Relaxed structures: P63/mmc WSe2(0001) on Cmc21 Zn2PN3(100)

6 cells of WSe2(0001) on 2 of Zn2PN3(100), with [1-100] along [010]; the film is strained by −0.6% and −4.8% in the plane and +1.8% along its normal. The learned potential PET-MAD placed the film on the substrate, for up to three pairs of terminations. DFT then relaxed up to 6 Å on each side of the interface, with the rest of the substrate held and the rest of the film rigid, and the same atoms of each slab alone.

The interface (48 N, 16 P, 48 Se, 24 W and 32 Zn atoms), relaxed in r2SCAN+rVV10:
168
Lattice="0 5.4378 0 -9.8398 0 0 0 0 56" pbc="T T F"
N -7.852 1.644 6.508
N -2.932 1.644 6.508
N -5.393 3.795 6.509
N -0.473 3.795 6.509
Zn -9.748 1.952 6.595
Zn -4.828 1.952 6.595
Zn -7.286 3.486 6.597
Zn -2.366 3.486 6.597
N -5.73 0.652 7.878
N -0.81 0.652 7.878
P -7.446 0.882 7.859
P -2.526 0.882 7.859
P -4.986 4.558 7.859
P -0.066 4.558 7.859
N -8.19 4.788 7.879
N -3.27 4.788 7.879
N -7.843 1.648 9.237
N -2.923 1.648 9.237
N -5.383 3.79 9.236
N -0.463 3.79 9.236
Zn -9.835 1.855 9.46
Zn -4.915 1.855 9.46
Zn -7.375 3.583 9.46
Zn -2.455 3.583 9.46
Zn -7.383 0.866 11.009
Zn -2.463 0.866 11.009
Zn -4.925 4.571 11.01
Zn -0.005 4.571 11.01
N -5.39 1.066 11.214
N -0.47 1.066 11.214
N -7.85 4.371 11.214
N -2.93 4.371 11.214
P -4.982 1.851 12.558
P -0.062 1.851 12.558
N -8.201 2.075 12.558
N -3.281 2.075 12.558
N -5.741 3.363 12.558
N -0.821 3.363 12.558
P -7.442 3.587 12.558
P -2.522 3.587 12.558
N -5.39 1.066 13.901
N -0.47 1.066 13.901
N -7.85 4.371 13.901
N -2.93 4.371 13.901
Zn -7.38 0.866 14.091
Zn -2.46 0.866 14.091
Zn -4.92 4.572 14.091
Zn -0.001 4.572 14.091
Zn -4.92 1.853 15.678
Zn -0.001 1.853 15.678
Zn -7.38 3.584 15.678
Zn -2.46 3.584 15.678
N -7.85 1.653 15.868
N -2.93 1.653 15.868
N -5.39 3.785 15.868
N -0.47 3.785 15.868
N -5.741 0.644 17.212
N -0.821 0.644 17.212
P -7.442 0.868 17.212
P -2.522 0.868 17.212
P -4.982 4.57 17.212
P -0.062 4.57 17.212
N -8.201 4.794 17.212
N -3.281 4.794 17.212
N -7.854 1.656 18.556
N -2.934 1.656 18.557
N -5.392 3.784 18.558
N -0.477 3.784 18.556
Zn -0.003 1.859 18.746
Zn -7.38 3.583 18.749
Zn -4.923 1.855 18.754
Zn -2.467 3.585 18.756
Zn -7.391 0.865 20.321
Zn -2.463 0.867 20.323
Zn -4.928 4.58 20.323
Zn -0.005 4.584 20.309
N -5.4 1.081 20.525
N -0.47 1.086 20.515
N -7.854 4.36 20.516
N -2.938 4.369 20.523
P -4.994 1.842 21.904
P -0.092 1.853 21.898
N -8.214 2.078 21.902
N -3.287 2.075 21.882
N -5.751 3.37 21.897
N -0.833 3.382 21.879
P -7.461 3.605 21.902
P -2.547 3.606 21.905
Zn -7.298 0.81 23.226
N -0.519 1.081 23.232
N -7.87 4.399 23.232
Zn -9.784 4.672 23.188
Zn -2.436 0.81 23.268
N -5.382 1.067 23.251
N -2.95 4.37 23.25
Zn -4.867 4.623 23.263
Se -3.262 0.9 26.145
Se -4.952 3.613 26.134
Se -9.823 0.901 26.228
Se -6.62 0.896 26.194
Se -8.232 3.614 26.219
Se -1.603 3.615 26.169
W -4.93 0.01 27.836
W -3.283 2.737 27.833
W -1.642 0.003 27.878
W -6.575 2.73 27.88
W -0.009 2.724 27.924
W -8.213 5.435 27.928
Se -3.301 0.91 29.538
Se -4.913 3.628 29.541
Se -6.54 0.897 29.577
Se -0.025 0.886 29.615
Se -8.195 3.601 29.618
Se -1.677 3.617 29.579
Se -8.21 1.689 32.981
Se -4.93 1.689 32.981
Se -1.65 1.689 32.981
Se -6.57 4.408 32.981
Se -3.29 4.408 32.981
Se -0.01 4.408 32.981
W -6.57 2.579 34.682
W -3.29 2.579 34.682
W -0.01 2.579 34.682
W -8.21 5.298 34.682
W -4.93 5.298 34.682
W -1.65 5.298 34.682
Se -8.21 1.689 36.382
Se -4.929 1.689 36.382
Se -1.65 1.689 36.382
Se -6.569 4.408 36.382
Se -3.29 4.408 36.382
Se -0.01 4.408 36.382
Se -6.572 2.581 39.65
Se -3.292 2.581 39.65
Se -0.012 2.581 39.65
Se -8.212 5.3 39.65
Se -4.932 5.3 39.65
Se -1.652 5.3 39.65
W -8.212 1.692 41.35
W -4.932 1.692 41.35
W -1.652 1.692 41.35
W -6.572 4.411 41.35
W -3.292 4.411 41.35
W -0.012 4.411 41.35
Se -6.572 2.582 43.05
Se -3.292 2.582 43.05
Se -0.012 2.582 43.05
Se -8.211 5.301 43.05
Se -4.931 5.301 43.05
Se -1.652 5.301 43.05
Se -8.209 1.671 46.392
Se -4.929 1.671 46.392
Se -1.649 1.671 46.392
Se -6.569 4.389 46.392
Se -3.289 4.389 46.392
Se -0.009 4.389 46.392
W -6.569 2.56 48.087
W -3.289 2.56 48.087
W -0.009 2.56 48.087
W -8.209 5.279 48.087
W -4.929 5.279 48.087
W -1.649 5.279 48.087
Se -8.206 1.669 49.787
Se -4.926 1.669 49.787
Se -1.646 1.669 49.787
Se -6.566 4.388 49.787
Se -3.286 4.388 49.787
Se -0.006 4.388 49.787

The strained slab of P63/mmc WSe2(0001) alone (48 Se and 24 W atoms), relaxed in r2SCAN+rVV10:
72
Lattice="0 5.4378 0 -9.8398 0 0 0 0 38.4" pbc="T T F"
Se -6.574 0.906 7.421
Se -3.294 0.906 7.421
Se -0.014 0.905 7.421
Se -8.214 3.624 7.422
Se -4.934 3.624 7.422
Se -1.654 3.624 7.422
W -8.214 0.016 9.118
W -4.934 0.016 9.118
W -1.654 0.016 9.118
W -6.574 2.735 9.118
W -3.294 2.735 9.118
W -0.014 2.735 9.118
Se -6.574 0.905 10.814
Se -3.294 0.905 10.814
Se -0.014 0.905 10.814
Se -8.214 3.624 10.814
Se -4.934 3.624 10.814
Se -1.654 3.624 10.814
Se -8.213 1.746 14.109
Se -4.933 1.746 14.109
Se -1.653 1.746 14.109
Se -6.573 4.465 14.109
Se -3.293 4.465 14.109
Se -0.013 4.465 14.109
W -6.573 2.636 15.81
W -3.293 2.636 15.81
W -0.013 2.636 15.81
W -8.213 5.355 15.81
W -4.933 5.355 15.81
W -1.653 5.355 15.81
Se -8.213 1.746 17.51
Se -4.933 1.746 17.51
Se -1.653 1.746 17.51
Se -6.573 4.465 17.51
Se -3.293 4.465 17.51
Se -0.013 4.465 17.51
Se -6.575 2.638 20.778
Se -3.295 2.638 20.778
Se -0.015 2.638 20.778
Se -8.215 5.357 20.778
Se -4.935 5.357 20.778
Se -1.655 5.357 20.778
W -8.215 1.749 22.478
W -4.935 1.749 22.478
W -1.655 1.749 22.478
W -6.575 4.468 22.478
W -3.295 4.468 22.478
W -0.015 4.468 22.478
Se -6.575 2.639 24.178
Se -3.295 2.639 24.178
Se -0.015 2.639 24.178
Se -8.215 5.358 24.178
Se -4.935 5.358 24.178
Se -1.655 5.358 24.178
Se -8.212 1.728 27.52
Se -4.932 1.728 27.52
Se -1.652 1.728 27.52
Se -6.572 4.447 27.52
Se -3.292 4.447 27.52
Se -0.012 4.447 27.52
W -6.572 2.617 29.215
W -3.292 2.617 29.215
W -0.012 2.617 29.215
W -8.212 5.336 29.215
W -4.932 5.336 29.215
W -1.652 5.336 29.215
Se -8.209 1.726 30.915
Se -4.929 1.726 30.915
Se -1.649 1.726 30.915
Se -6.569 4.445 30.915
Se -3.289 4.445 30.915
Se -0.009 4.445 30.915
